Relaxed structures: Sn2As2Se5

Shear strain was applied to Sn2As2Se5 between [1-100] and [0001]. The strain is the decrease of the right angle between them, in hundredths of a radian. Indices refer to the conventional cell of the ordered crystal (P-3m1). Only the atoms relaxed in the strained cells.

Sn2As2Se5 (P-3m1), relaxed in rev-vdW-DF2 (VASP):
{"group": "P-3m1", "cell": {"a": 3.992, "c": 16.153}, "sites": [["As", "2c", 0, 0, 0.3363], ["Se", "1a", 0, 0, 0], ["Se", "2d", "1/3", "2/3", 0.4208], ["Se", "2d", "1/3", "2/3", 0.7702], ["Sn", "2d", "1/3", "2/3", 0.1164]]}

Sn2As2Se5 (P-3m1), relaxed in r2SCAN+D3(BJ) (VASP):
{"group": "P-3m1", "cell": {"a": 3.95, "c": 16.286}, "sites": [["As", "2c", 0, 0, 0.3317], ["Se", "1a", 0, 0, 0], ["Se", "2d", "1/3", "2/3", 0.4139], ["Se", "2d", "1/3", "2/3", 0.7743], ["Sn", "2d", "1/3", "2/3", 0.1148]]}

Sn2As2Se5 (P-3m1), +1.5% shear strain between [1-100] and [0001], relaxed in HSE06+D3 (VASP):
{"group": "C2/m", "cell": {"a": 6.806, "b": 3.929, "c": 16.408, "beta": 90.86}, "sites": [["As", "4i", 0.0218, 0, 0.3297], ["Se", "2a", 0, 0, 0], ["Se", "4i", 0.158, 0.5, 0.7745], ["Se", "4i", 0.1828, 0.5, 0.4104], ["Sn", "4i", 0.173, 0.5, 0.1144]]}

Sn2As2Se5 (P-3m1), +1.5% shear strain between [1-100] and [0001], relaxed in rev-vdW-DF2 (VASP):
{"group": "C2/m", "cell": {"a": 6.914, "b": 3.992, "c": 16.154, "beta": 90.86}, "sites": [["As", "4i", 0.0081, 0, 0.3362], ["Se", "2a", 0, 0, 0], ["Se", "4i", 0.1629, 0.5, 0.7703], ["Se", "4i", 0.1751, 0.5, 0.4206], ["Sn", "4i", 0.1688, 0.5, 0.1164]]}

Sn2As2Se5 (P-3m1), +1.5% shear strain between [1-100] and [0001], relaxed in r2SCAN+D3(BJ) (VASP):
{"group": "C2/m", "cell": {"a": 6.841, "b": 3.95, "c": 16.288, "beta": 90.86}, "sites": [["As", "4i", 0.0158, 0, 0.3315], ["Se", "2a", 0, 0, 0], ["Se", "4i", 0.1599, 0.5, 0.7745], ["Se", "4i", 0.1795, 0.5, 0.4137], ["Sn", "4i", 0.1713, 0.5, 0.1148]]}

Sn2As2Se5 (P-3m1), +3% shear strain between [1-100] and [0001], relaxed in HSE06+D3 (VASP):
{"group": "C2/m", "cell": {"a": 6.807, "b": 3.929, "c": 16.409, "beta": 91.72}, "sites": [["As", "4i", 0.0455, 0, 0.3296], ["Se", "2a", 0, 0, 0], ["Se", "4i", 0.1479, 0.5, 0.7748], ["Se", "4i", 0.2008, 0.5, 0.4105], ["Sn", "4i", 0.1807, 0.5, 0.1143]]}

Sn2As2Se5 (P-3m1), +3% shear strain between [1-100] and [0001], relaxed in rev-vdW-DF2 (VASP):
{"group": "C2/m", "cell": {"a": 6.915, "b": 3.992, "c": 16.155, "beta": 91.72}, "sites": [["As", "4i", 0.0194, 0, 0.3356], ["Se", "2a", 0, 0, 0], ["Se", "4i", 0.1575, 0.5, 0.7707], ["Se", "4i", 0.186, 0.5, 0.42], ["Sn", "4i", 0.1721, 0.5, 0.1162]]}

Sn2As2Se5 (P-3m1), +3% shear strain between [1-100] and [0001], relaxed in r2SCAN+D3(BJ) (VASP):
{"group": "C2/m", "cell": {"a": 6.842, "b": 3.95, "c": 16.29, "beta": 91.72}, "sites": [["As", "4i", 0.0378, 0, 0.3312], ["Se", "2a", 0, 0, 0], ["Se", "4i", 0.1504, 0.5, 0.7748], ["Se", "4i", 0.1961, 0.5, 0.4135], ["Sn", "4i", 0.178, 0.5, 0.1147]]}

Sn2As2Se5 (P-3m1), +4.5% shear strain between [1-100] and [0001], relaxed in HSE06+D3 (VASP):
{"group": "C2/m", "cell": {"a": 6.808, "b": 3.929, "c": 16.411, "beta": 92.58}, "sites": [["As", "4i", 0.0609, 0, 0.3294], ["Se", "2a", 0, 0, 0], ["Se", "4i", 0.1391, 0.5, 0.775], ["Se", "4i", 0.2165, 0.5, 0.4103], ["Sn", "4i", 0.1855, 0.5, 0.1143]]}

Sn2As2Se5 (P-3m1), +4.5% shear strain between [1-100] and [0001], relaxed in rev-vdW-DF2 (VASP):
{"group": "C2/m", "cell": {"a": 6.916, "b": 3.992, "c": 16.158, "beta": 92.58}, "sites": [["As", "4i", 0.0343, 0, 0.3346], ["Se", "2a", 0, 0, 0], ["Se", "4i", 0.1495, 0.5, 0.7714], ["Se", "4i", 0.2006, 0.5, 0.4189], ["Sn", "4i", 0.1771, 0.5, 0.1159]]}

Sn2As2Se5 (P-3m1), +4.5% shear strain between [1-100] and [0001], relaxed in r2SCAN+D3(BJ) (VASP):
{"group": "C2/m", "cell": {"a": 6.843, "b": 3.95, "c": 16.292, "beta": 92.58}, "sites": [["As", "4i", 0.0551, 0, 0.3308], ["Se", "2a", 0, 0, 0], ["Se", "4i", 0.1412, 0.5, 0.7752], ["Se", "4i", 0.2124, 0.5, 0.4131], ["Sn", "4i", 0.1836, 0.5, 0.1145]]}
